Relaxed surfaces of RbF (Cmcm)

Miller indices refer to the conventional cell with roughly a = 3.4 Å, b = 20.3 Å, c = 4.6 Å. A slab's termination, or an adsorbate's site, needn't be the most stable one. Unless it was free, the lattice is the bulk crystal's, which may come from another functional.

A (010) slab (8 F and 8 Rb atoms), relaxed in r2SCAN with the first 8 atoms held:
16
Lattice="3.4428 0 0 0 4.5818 0 0 0 33.6531" pbc="T T F"
Rb 1.721 3.436 13.138
F 0 1.145 13.168
Rb 1.721 1.145 15.6
F 0 3.436 15.59
F 0 1.145 18.063
Rb 1.721 3.436 18.053
Rb 1.721 1.145 20.515
F 0 3.436 20.485
F 1.721 1.145 8.047
Rb 0 3.436 7.96
Rb 0 1.145 10.417
F 1.721 3.436 10.363
Rb 0 3.436 23.236
F 1.721 1.145 23.29
F 1.721 3.436 25.606
Rb 0 1.145 25.693

A (010) slab (8 F and 8 Rb atoms), relaxed in r2SCAN with the first 8 atoms held:
16
Lattice="3.4428 0 0 0 4.5818 0 0 0 33.3812" pbc="T T F"
F 1.721 1.145 12.875
Rb 0 3.436 12.866
Rb 0 1.145 15.328
F 1.721 3.436 15.298
F 0 1.145 18.084
Rb 1.721 3.436 18.053
Rb 1.721 1.145 20.515
F 0 3.436 20.506
Rb 0 3.436 7.977
F 1.721 1.145 8.05
Rb 0 1.145 10.419
F 1.721 3.436 10.39
F 0 1.145 22.991
Rb 1.721 3.436 22.962
F 0 3.436 25.331
Rb 1.721 1.145 25.405

A (151) slab (20 F and 20 Rb atoms), relaxed in r2SCAN with the first 16 atoms held:
40
Lattice="5.7311 0 0 -0.5608 12.2239 0 0 0 27.0308" pbc="T T F"
Rb 1.389 1.212 12.008
F 4.255 1.237 12.025
F 2.423 4.013 12.251
Rb 5.289 4.021 12.256
F 0.592 6.832 12.505
Rb 3.457 6.824 12.5
Rb 1.626 9.634 12.748
F 4.491 9.609 12.731
F 1.626 11.911 14.3
Rb 4.491 11.886 14.282
F 0.355 2.464 14.526
Rb 3.221 2.472 14.531
Rb 1.389 5.275 14.775
F 4.255 5.283 14.78
F 2.423 8.059 15.006
Rb 5.289 8.084 15.023
Rb 2.683 9.619 7.713
F -0.233 9.681 7.787
Rb 0.897 0.124 8.179
F 3.733 0.11 8.213
Rb 3.892 2.567 9.509
F 0.997 2.584 9.58
Rb 1.696 5.334 9.96
F 4.531 5.371 10.007
Rb -0.211 8.275 10.119
F 2.648 8.338 10.129
F 0.819 11.147 10.577
Rb 3.706 11.155 10.608
Rb 2.411 10.365 16.423
F -0.433 10.373 16.454
Rb 1.158 1.021 16.912
F 4.03 0.958 16.902
F 2.147 3.925 17.024
Rb 4.982 3.962 17.071
F -0.05 6.712 17.451
Rb 2.786 6.729 17.522
F 2.944 9.186 18.818
Rb 0.05 9.172 18.852
F 0.619 11.839 19.244
Rb 3.434 11.901 19.317

A (111) slab (16 F and 16 Rb atoms), relaxed in r2SCAN with the first 12 atoms held:
32
Lattice="5.7311 0 0 1.0341 10.1966 0 0 0 26.1494" pbc="T T F"
Rb 1.95 6.449 11.049
F 4.815 6.479 11.053
Rb 0.916 1.123 11.713
F 3.781 1.132 11.714
F 0.916 8.693 12.744
Rb 3.781 8.702 12.745
F 5.613 3.346 13.404
Rb 2.747 3.377 13.408
F 2.747 6.107 13.78
Rb 5.613 6.077 13.776
F 1.713 0.761 14.441
Rb 4.579 0.751 14.44
Rb 0.948 4.106 7.966
F 3.793 4.153 8.079
Rb 3.901 6.835 8.33
F 1.019 6.773 8.407
Rb 2.943 1.523 9.042
F 5.792 1.562 9.072
F 3.183 9.08 9.939
Rb 6.076 9.088 9.895
F 1.888 3.704 10.683
Rb 4.773 3.761 10.722
Rb 1.835 8.405 15.353
F 4.703 8.402 15.408
Rb 0.433 3.018 16.222
F 3.317 2.985 16.172
Rb 3.358 5.702 16.585
F 6.245 5.738 16.556
F 5.486 0.345 17.09
Rb 2.605 0.388 17.158
F 2.939 8.003 18.019
Rb 5.822 7.99 18.083

A (131) slab (20 F and 20 Rb atoms), relaxed in r2SCAN with the first 12 atoms held:
40
Lattice="5.7311 0 0 -2.6289 10.9143 0 0 0 27.1454" pbc="T T F"
Rb -1.713 7.239 11.54
F 1.152 7.267 11.552
F 1.95 3.647 13.046
Rb 4.815 3.675 13.057
Rb 0.916 0.875 13.4
F 3.781 0.884 13.403
Rb 0.118 8.998 13.746
F 2.984 8.989 13.742
F -0.916 6.226 14.1
Rb 1.95 6.198 14.088
F -0.118 2.606 15.594
Rb 2.747 2.634 15.605
F 0.238 5.728 8.05
Rb 3.152 5.734 7.978
Rb 4.951 2.888 8.353
F 2.082 2.957 8.425
Rb 1.134 0.09 8.715
F 3.996 0.144 8.763
Rb 0.573 8.26 8.937
F 3.414 8.263 8.975
Rb 1.09 4.697 10.505
F 3.962 4.664 10.471
F 0.072 1.907 10.855
Rb 2.932 1.926 10.88
F -0.706 10.053 11.219
Rb 2.156 10.064 11.255
F -0.889 10.735 15.926
Rb 1.98 10.724 15.891
Rb -1.898 7.947 16.266
F 0.962 7.967 16.29
Rb -0.056 5.176 16.64
F 2.803 5.209 16.675
Rb 0.461 1.613 18.209
F 3.352 1.61 18.171
F 2.769 9.729 18.383
Rb -0.1 9.783 18.43
F -1.048 6.916 18.72
Rb 1.815 6.985 18.793
F 0.796 4.145 19.096
Rb 3.613 4.139 19.167
